Relaxed structures: Fm-3m Al(100) on Pm-3m Cu3Au(100)

9 cells of Al(100) on 5 of Cu3Au(100), with [01-1] along [012]; the film is strained by −1.3% and −1.3% in the plane and +1.6% along its normal. The learned potential PET-MAD placed the film on the substrate, for up to three pairs of terminations. DFT then relaxed up to 6 Å on each side of the interface, with the rest of the substrate held and the rest of the film rigid, and the same atoms of each slab alone.

The interface (Al54Au20Cu60), relaxed in r2SCAN+rVV10:
134
Lattice="3.726 7.4519 0 -7.4519 3.726 0 0 0 38.4" pbc="T T F"
Au -3.728 3.723 6.654
Au -0.002 3.723 6.654
Au -3.728 7.449 6.654
Au -0.002 7.449 6.654
Au 3.724 7.449 6.654
Cu -1.863 1.86 6.792
Cu -5.588 5.586 6.792
Cu -1.863 5.586 6.792
Cu 1.864 5.586 6.792
Cu -1.863 9.312 6.792
Cu -3.723 1.861 8.513
Cu 0.003 1.861 8.513
Cu -5.589 3.723 8.513
Cu -1.863 3.723 8.513
Cu -3.723 5.587 8.513
Cu 0.003 5.587 8.513
Cu -5.589 7.449 8.513
Cu -1.863 7.449 8.513
Cu 1.863 7.449 8.513
Cu -3.723 9.313 8.513
Cu -1.864 1.862 10.363
Au -3.727 3.725 10.373
Au -0.001 3.726 10.373
Cu -5.59 5.588 10.363
Cu -1.864 5.588 10.363
Cu 1.862 5.588 10.363
Au -3.727 7.452 10.373
Au -0.001 7.452 10.373
Au 3.725 7.452 10.373
Cu -1.864 9.314 10.363
Cu -3.726 1.863 12.215
Cu 0 1.863 12.215
Cu -5.589 3.726 12.215
Cu -1.863 3.726 12.215
Cu 1.863 3.726 12.215
Cu -3.726 5.589 12.215
Cu 0 5.589 12.215
Cu -1.863 7.452 12.215
Cu 1.863 7.452 12.215
Cu -3.726 9.315 12.215
Au 0 0 14.078
Cu -1.863 1.863 14.078
Au -3.726 3.726 14.078
Au 0 3.726 14.078
Cu -5.589 5.589 14.078
Cu -1.863 5.589 14.078
Cu 1.863 5.589 14.078
Au -3.726 7.452 14.078
Au 0 7.452 14.078
Cu -1.863 9.315 14.078
Cu -3.735 1.868 15.943
Cu -5.594 3.717 15.943
Cu -1.859 7.46 15.943
Cu -3.718 9.31 15.943
Cu 0.002 1.851 15.952
Cu -1.876 3.725 15.952
Cu -3.727 5.589 15.956
Cu -0.002 5.602 15.951
Cu -5.577 7.454 15.951
Cu 1.863 7.453 15.956
Cu -1.873 1.869 17.783
Au -3.769 3.713 17.816
Au 0 3.728 17.782
Cu -5.595 5.58 17.783
Cu -1.859 5.599 17.784
Cu 1.872 5.585 17.784
Au -3.686 7.466 17.816
Au -0.014 7.494 17.816
Au -3.713 11.136 17.816
Cu -1.864 9.315 17.876
Cu -0.074 1.849 19.615
Cu -1.879 3.803 19.615
Cu 0.081 5.605 19.618
Cu -5.575 7.374 19.618
Cu -3.728 5.59 19.659
Cu 1.863 7.461 19.66
Cu -3.693 1.928 19.802
Cu -5.658 3.763 19.804
Cu -1.8 7.411 19.804
Cu -3.771 9.248 19.806
Al -1.646 2.29 21.453
Al -3.822 3.989 21.478
Al 1.637 5.147 21.468
Al -1.428 5.363 21.459
Al -6.022 5.806 21.461
Al -3.626 7.184 21.488
Al 3.456 7.351 21.488
Al 0.261 7.546 21.479
Al -1.865 9.315 21.52
Al -0.008 3.737 23.502
Al -3.68 2.342 23.605
Al -6.058 3.784 23.604
Al -1.394 7.415 23.606
Al -3.774 8.855 23.605
Al -1.173 1.196 23.756
Al -2.551 4.914 23.755
Al -4.918 6.294 23.758
Al 1.173 6.28 23.756
Al 0.626 1.886 25.645
Al -1.857 3.109 25.643
Al 1.848 4.37 25.645
Al -0.634 5.59 25.643
Al -1.865 9.327 25.619
Al -4.36 4.339 25.669
Al 3.124 6.834 25.668
Al -3.099 6.866 25.668
Al 0.597 8.095 25.668
Al -1.245 1.255 27.62
Al -3.729 2.497 27.62
Al -6.213 3.739 27.62
Al -0.003 3.739 27.62
Al -2.487 4.981 27.62
Al -4.971 6.223 27.62
Al 1.239 6.223 27.62
Al -1.245 7.465 27.62
Al -3.729 8.707 27.62
Al 0.617 1.876 29.655
Al -1.867 3.118 29.655
Al -4.351 4.36 29.655
Al 1.859 4.36 29.655
Al -0.625 5.602 29.655
Al -3.109 6.844 29.655
Al 3.101 6.844 29.655
Al 0.617 8.086 29.655
Al -1.867 9.328 29.655
Al -1.245 1.254 31.704
Al -3.729 2.496 31.704
Al -6.213 3.738 31.704
Al -0.003 3.738 31.704
Al -2.487 4.98 31.704
Al -4.971 6.222 31.704
Al 1.239 6.222 31.704
Al -1.245 7.464 31.704
Al -3.729 8.706 31.704

The strained slab of Fm-3m Al(100) alone (Al54), relaxed in r2SCAN+rVV10:
54
Lattice="3.726 7.4519 0 -7.4519 3.726 0 0 0 24" pbc="T T F"
Al 0.617 1.881 7.105
Al -1.867 3.123 7.105
Al -4.351 4.365 7.105
Al 1.859 4.365 7.105
Al -0.625 5.607 7.105
Al -3.109 6.849 7.105
Al 3.101 6.849 7.105
Al 0.617 8.091 7.105
Al -1.867 9.333 7.105
Al -1.246 1.26 9.081
Al -3.73 2.502 9.081
Al -6.214 3.744 9.081
Al -0.004 3.744 9.081
Al -2.488 4.986 9.081
Al -4.972 6.228 9.081
Al 1.238 6.228 9.081
Al -1.246 7.47 9.081
Al -3.73 8.712 9.081
Al 0.617 1.881 11
Al -1.867 3.123 11
Al -4.351 4.365 11
Al 1.859 4.365 11
Al -0.625 5.607 11
Al -3.109 6.849 11
Al 3.101 6.849 11
Al 0.617 8.091 11
Al -1.867 9.333 11
Al -1.246 1.26 13.017
Al -3.73 2.502 13.017
Al -6.214 3.744 13.017
Al -0.004 3.744 13.017
Al -2.488 4.986 13.017
Al -4.972 6.228 13.017
Al 1.238 6.228 13.017
Al -1.246 7.47 13.017
Al -3.73 8.712 13.017
Al 0.616 1.882 15.052
Al -1.868 3.124 15.052
Al -4.352 4.366 15.052
Al 1.858 4.366 15.052
Al -0.626 5.608 15.052
Al -3.11 6.85 15.052
Al 3.1 6.85 15.052
Al 0.616 8.092 15.052
Al -1.868 9.334 15.052
Al -1.246 1.259 17.101
Al -3.729 2.501 17.101
Al -6.213 3.743 17.101
Al -0.004 3.743 17.101
Al -2.487 4.985 17.101
Al -4.971 6.227 17.101
Al 1.239 6.227 17.101
Al -1.245 7.469 17.101
Al -3.729 8.711 17.101

The interface (Al54Au20Cu60), relaxed in r2SCAN+rVV10:
134
Lattice="3.726 7.4519 0 -7.4519 3.726 0 0 0 38.4" pbc="T T F"
Cu -0.002 1.86 6.615
Cu -5.591 3.721 6.616
Cu -1.865 3.721 6.616
Cu 1.861 3.721 6.616
Cu -3.728 5.586 6.615
Cu -0.002 5.586 6.615
Cu -1.865 7.447 6.616
Cu 1.861 7.447 6.616
Cu -3.728 9.312 6.615
Cu -0.002 9.312 6.615
Au -0.001 0 8.421
Cu -1.865 1.862 8.413
Au -3.727 3.726 8.421
Au -0.001 3.726 8.421
Cu -5.591 5.588 8.413
Cu -1.865 5.588 8.413
Cu 1.861 5.588 8.413
Au -3.727 7.452 8.421
Au -0.001 7.452 8.421
Cu -1.865 9.314 8.413
Cu -0.009 1.862 10.281
Cu -5.59 3.724 10.281
Cu -1.865 3.724 10.281
Cu 1.861 3.724 10.281
Cu -3.735 5.588 10.281
Cu -0.009 5.588 10.281
Cu -1.865 7.45 10.281
Cu 1.861 7.45 10.281
Cu -3.735 9.314 10.281
Cu -0.009 9.314 10.281
Au 0 0 12.132
Cu -1.863 1.863 12.132
Au -3.726 3.726 12.132
Au 0 3.726 12.132
Cu -5.589 5.589 12.132
Cu -1.863 5.589 12.132
Cu 1.863 5.589 12.132
Au -3.726 7.452 12.132
Au 0 7.452 12.132
Cu -1.863 9.315 12.132
Cu -3.726 1.863 13.995
Cu 0 1.863 13.995
Cu -5.589 3.726 13.995
Cu -1.863 3.726 13.995
Cu 1.863 3.726 13.995
Cu -3.726 5.589 13.995
Cu 0 5.589 13.995
Cu -1.863 7.452 13.995
Cu 1.863 7.452 13.995
Cu -3.726 9.315 13.995
Cu -1.867 1.857 15.871
Au -3.734 3.73 15.869
Au 0.011 3.721 15.869
Cu -5.587 5.59 15.889
Cu -1.856 5.593 15.877
Cu 1.868 5.59 15.866
Au -3.722 7.469 15.86
Au 0.002 7.453 15.872
Cu -1.864 9.317 15.865
Au -3.726 11.164 15.864
Cu -0.02 1.821 17.704
Cu -5.627 3.689 17.739
Cu -1.864 3.713 17.7
Cu -3.707 5.635 17.699
Cu 0.048 5.584 17.715
Cu 1.885 7.41 17.743
Cu -5.538 7.498 17.739
Cu -1.882 7.505 17.735
Cu -0.036 9.32 17.726
Cu -3.72 9.318 17.802
Cu -5.582 5.599 19.416
Cu -1.802 5.574 19.426
Cu -1.93 1.869 19.471
Au 0.008 3.653 19.583
Au -3.729 3.814 19.592
Au -0.009 7.444 19.613
Cu 1.859 5.535 19.678
Cu -1.834 9.38 19.686
Au -0.046 0.032 19.763
Au -3.646 7.43 19.771
Al -5.659 4.141 21.532
Al -0.245 5.199 21.492
Al -5.498 7.067 21.522
Al -0.596 2.091 21.556
Al -3.411 2.367 21.561
Al -3.072 5.415 21.562
Al 1.581 7.29 21.581
Al -1.509 7.714 21.646
Al -3.716 9.323 21.607
Al -1.84 3.719 23.591
Al 1.809 5.076 23.607
Al -1.801 9.851 23.625
Al -3.22 7.424 23.692
Al 3.232 7.49 23.689
Al 0.681 2.524 23.794
Al -4.359 4.922 23.792
Al -0.672 6.255 23.822
Al 0.672 8.624 23.825
Al -1.229 1.871 25.7
Al -3.708 3.101 25.689
Al -6.198 4.327 25.711
Al 0.008 4.342 25.689
Al -2.475 5.574 25.703
Al -4.955 6.849 25.714
Al 1.272 6.805 25.712
Al -1.255 8.09 25.712
Al -3.718 9.315 25.659
Al 0.632 2.481 27.676
Al -1.852 3.723 27.676
Al -4.336 4.965 27.676
Al 1.874 4.965 27.676
Al -0.61 6.207 27.676
Al -3.094 7.449 27.676
Al 3.116 7.449 27.676
Al 0.632 8.691 27.676
Al -1.852 9.933 27.676
Al -1.232 1.861 29.711
Al -3.716 3.103 29.711
Al -6.2 4.345 29.711
Al 0.01 4.345 29.711
Al -2.474 5.587 29.711
Al -4.958 6.829 29.711
Al 1.252 6.829 29.711
Al -1.232 8.07 29.711
Al -3.716 9.312 29.711
Al 0.633 2.48 31.76
Al -1.851 3.722 31.76
Al -4.335 4.964 31.76
Al 1.875 4.964 31.76
Al -0.609 6.206 31.76
Al -3.093 7.448 31.76
Al 3.117 7.448 31.76
Al 0.633 8.69 31.76
Al -1.851 9.932 31.76
